Relaxed structures: P63/mmc Zr2InN(10-10) on Pm-3m Ca3SnO(110)

2 cells of Zr2InN(10-10) on 3 of Ca3SnO(110), with [1-210] along [1-10]; the film is strained by +3.5% and −3.0% in the plane and +0.4% along its normal. The learned potential PET-MAD placed the film on the substrate, for up to three pairs of terminations. DFT then relaxed up to 6 Å on each side of the interface, with the rest of the substrate held and the rest of the film rigid, and the same atoms of each slab alone.

The interface (63 Ca, 20 In, 20 N, 21 O, 21 Sn and 40 Zr atoms), relaxed in r2SCAN+rVV10:
185
Lattice="0 6.8006 0 -14.4263 0 0 0 0 53.76" pbc="T T F"
Ca -12.029 5.445 7.33
Ca -7.22 5.445 7.33
Ca -2.411 5.445 7.33
Ca -9.621 3.309 8.64
Ca -4.812 3.309 8.64
Ca -0.003 3.309 8.64
O -12.028 3.603 8.684
O -7.22 3.603 8.684
O -2.411 3.603 8.684
Sn -9.621 6.731 8.736
Sn -4.813 6.731 8.736
Sn -0.004 6.731 8.736
Ca -12.023 1.62 10.172
Ca -7.214 1.62 10.172
Ca -2.405 1.62 10.172
Ca -12.023 5.021 10.515
Ca -7.214 5.021 10.515
Ca -2.405 5.021 10.515
Ca -9.619 0.031 12.077
Ca -4.81 0.031 12.077
Ca -0.001 0.031 12.077
Sn -9.62 3.364 12.094
Sn -4.811 3.364 12.094
Sn -0.003 3.364 12.094
O -12.025 6.799 12.107
O -7.216 6.799 12.107
O -2.408 6.799 12.107
Ca -12.022 1.7 13.766
Ca -7.213 1.7 13.766
Ca -2.404 1.7 13.766
Ca -12.022 5.101 13.766
Ca -7.213 5.101 13.766
Ca -2.404 5.101 13.766
Sn -9.618 0 15.466
Sn -4.809 0 15.466
Sn 0 0 15.466
O -12.022 3.4 15.466
Ca -9.618 3.4 15.466
O -7.213 3.4 15.466
Ca -4.809 3.4 15.466
O -2.404 3.4 15.466
Ca 0 3.4 15.466
Ca -12.022 1.7 17.166
Ca -7.213 1.7 17.166
Ca -2.404 1.7 17.166
Ca -12.022 5.101 17.166
Ca -7.213 5.101 17.166
Ca -2.404 5.101 17.166
O -12.022 0 18.866
Ca -9.618 0 18.866
O -7.213 0 18.866
Ca -4.809 0 18.866
O -2.404 0 18.866
Ca 0 0 18.866
Sn -9.618 3.4 18.866
Sn -4.809 3.4 18.866
Sn 0 3.4 18.866
Ca -12.022 1.7 20.566
Ca -7.213 1.7 20.566
Ca -2.404 1.7 20.566
Ca -12.022 5.101 20.566
Ca -7.213 5.101 20.566
Ca -2.404 5.101 20.566
Sn -9.618 0 22.267
Sn -4.809 0 22.267
Sn 0 0 22.267
O -12.022 3.4 22.267
Ca -9.618 3.4 22.267
O -7.213 3.4 22.267
Ca -4.809 3.4 22.267
O -2.404 3.4 22.267
Ca 0 3.4 22.267
Ca -12.022 1.7 23.967
Ca -7.213 1.7 23.967
Ca -2.404 1.7 23.967
Ca -12.022 5.101 23.967
Ca -7.213 5.101 23.967
Ca -2.404 5.101 23.967
Ca -4.809 0.011 25.63
Sn -4.809 3.359 25.646
Ca -9.576 0.008 25.701
Ca -0.041 0.008 25.701
Sn -9.57 3.34 25.655
Sn -0.048 3.34 25.656
O -12.022 6.759 25.654
O -7.212 6.792 25.65
O -2.405 6.792 25.65
Ca -12.022 4.839 27.023
Ca -7.118 5.027 27.323
Ca -2.5 5.027 27.323
Ca -12.022 1.53 27.545
Ca -7.109 1.66 27.529
Ca -2.508 1.66 27.53
O -12.022 3.441 28.738
O -7.139 3.556 29.044
O -2.478 3.557 29.044
Sn -4.809 6.717 28.974
Ca -9.503 3.236 29.099
Ca -0.114 3.236 29.1
Sn -9.463 6.743 29.16
Sn -0.154 6.743 29.161
Ca -4.809 3.196 29.3
Ca -12.022 5.298 29.95
Ca -7.052 5.4 30.641
Ca -2.566 5.4 30.641
In -12.022 2.454 31.411
Zr -9.509 0.88 32.196
Zr -0.11 0.88 32.196
Zr -14.409 4.236 32.465
Zr -9.635 4.236 32.464
In -12.022 6.094 32.6
N -8.265 5.941 33.006
N -1.353 5.941 33.006
N -8.397 2.525 33.152
N -1.222 2.525 33.152
Zr -7.221 0.81 34.099
Zr -2.398 0.81 34.099
Zr -7.203 4.221 34.122
Zr -2.415 4.22 34.121
In -12.022 4.024 34.475
In -12.022 1.087 34.594
In -4.809 2.495 34.894
In -4.809 5.928 34.924
Zr -14.393 5.928 35.019
Zr -9.651 5.928 35.018
Zr -9.54 2.53 35.143
Zr -0.078 2.53 35.143
N -8.347 0.81 35.999
N -1.271 0.81 35.999
N -8.354 4.251 36.013
N -1.264 4.251 36.013
Zr -7.167 2.527 36.997
Zr -2.451 2.527 36.996
In -12.023 5.915 37.043
Zr -7.186 5.935 36.971
Zr -2.432 5.935 36.971
In -12.023 2.547 37.179
Zr -14.418 0.831 37.897
Zr -9.627 0.831 37.897
In -4.807 0.831 37.878
Zr -14.418 4.231 37.897
Zr -9.627 4.231 37.897
In -4.807 4.231 37.878
N -8.421 2.53 38.848
N -8.421 5.93 38.848
N -1.206 2.53 38.852
N -1.206 5.93 38.852
In -12.021 0.839 39.832
Zr -7.207 0.832 39.801
Zr -2.412 0.832 39.805
In -12.021 4.239 39.832
Zr -7.207 4.232 39.801
Zr -2.412 4.232 39.805
Zr -14.399 2.532 40.732
Zr -9.645 2.531 40.73
In -4.807 2.536 40.694
Zr -14.399 5.932 40.732
Zr -9.645 5.931 40.73
In -4.807 5.937 40.694
N -8.462 0.833 41.687
N -1.162 0.832 41.688
N -8.462 4.234 41.687
N -1.162 4.233 41.688
Zr -7.203 2.533 42.596
Zr -2.41 2.531 42.606
Zr -7.203 5.933 42.596
Zr -2.41 5.931 42.606
In -12.02 2.544 42.803
In -12.02 5.945 42.803
Zr -9.586 0.838 43.586
In -4.805 0.83 43.558
Zr -0.027 0.833 43.587
Zr -9.586 4.238 43.586
In -4.805 4.23 43.558
Zr -0.027 4.234 43.587
N -8.428 2.542 44.588
N -1.181 2.536 44.591
N -8.428 5.942 44.588
N -1.181 5.937 44.591
Zr -7.223 0.839 45.328
Zr -2.391 0.837 45.337
Zr -7.223 4.24 45.328
Zr -2.391 4.237 45.337
In -4.808 2.538 46.408
In -4.808 5.938 46.408

The strained slab of P63/mmc Zr2InN(10-10) alone (20 In, 20 N and 40 Zr atoms), relaxed in r2SCAN+rVV10:
80
Lattice="0 6.8006 0 -14.4263 0 0 0 0 28.8" pbc="T T F"
In -12.023 2.46 6.897
In -12.023 5.86 6.898
Zr -9.608 0.759 7.92
Zr -0.011 0.76 7.92
Zr -9.608 4.159 7.92
Zr -0.012 4.16 7.92
N -8.376 2.459 8.648
N -1.244 2.459 8.647
N -8.376 5.86 8.648
N -1.245 5.86 8.647
In -12.024 0.758 9.723
Zr -7.239 0.759 9.665
Zr -2.381 0.759 9.664
In -12.024 4.158 9.723
Zr -7.24 4.159 9.665
Zr -2.381 4.159 9.664
In -4.81 2.46 10.5
In -4.811 5.86 10.499
Zr -9.622 2.458 10.631
Zr 0.001 2.458 10.631
Zr -9.622 5.858 10.631
Zr 0.001 5.858 10.631
N -8.382 0.758 11.558
N -1.241 0.758 11.558
N -8.382 4.158 11.558
N -1.241 4.159 11.558
In -12.024 2.457 12.517
Zr -7.197 2.458 12.531
Zr -2.424 2.458 12.53
In -12.024 5.857 12.518
Zr -7.197 5.858 12.531
Zr -2.424 5.858 12.53
Zr -14.42 0.757 13.448
Zr -9.629 0.757 13.448
In -4.809 0.757 13.429
Zr -14.42 4.157 13.448
Zr -9.629 4.157 13.448
In -4.809 4.157 13.429
N -8.423 2.456 14.399
N -1.208 2.456 14.403
N -8.423 5.856 14.399
N -1.208 5.856 14.403
In -12.023 0.765 15.383
Zr -7.208 0.758 15.352
Zr -2.414 0.758 15.356
In -12.023 4.165 15.383
Zr -7.208 4.159 15.352
Zr -2.414 4.159 15.356
In -4.809 2.462 16.245
In -4.809 5.863 16.245
Zr -14.401 2.458 16.283
Zr -9.647 2.457 16.282
Zr -14.401 5.858 16.283
Zr -9.647 5.857 16.282
N -8.463 0.76 17.238
N -1.164 0.759 17.239
N -8.463 4.16 17.238
N -1.164 4.159 17.239
Zr -7.205 2.459 18.147
Zr -7.205 5.859 18.147
Zr -2.412 2.457 18.157
Zr -2.412 5.857 18.157
In -12.022 2.471 18.354
In -12.022 5.871 18.354
Zr -9.588 0.764 19.137
In -4.807 0.756 19.109
Zr -0.029 0.759 19.138
Zr -9.588 4.164 19.137
In -4.807 4.156 19.109
Zr -0.029 4.16 19.138
N -8.429 2.468 20.139
N -1.183 2.462 20.142
N -8.429 5.868 20.139
N -1.183 5.863 20.142
Zr -7.225 0.765 20.879
Zr -2.392 0.763 20.888
Zr -7.225 4.166 20.879
Zr -2.392 4.163 20.888
In -4.81 2.464 21.959
In -4.81 5.864 21.959
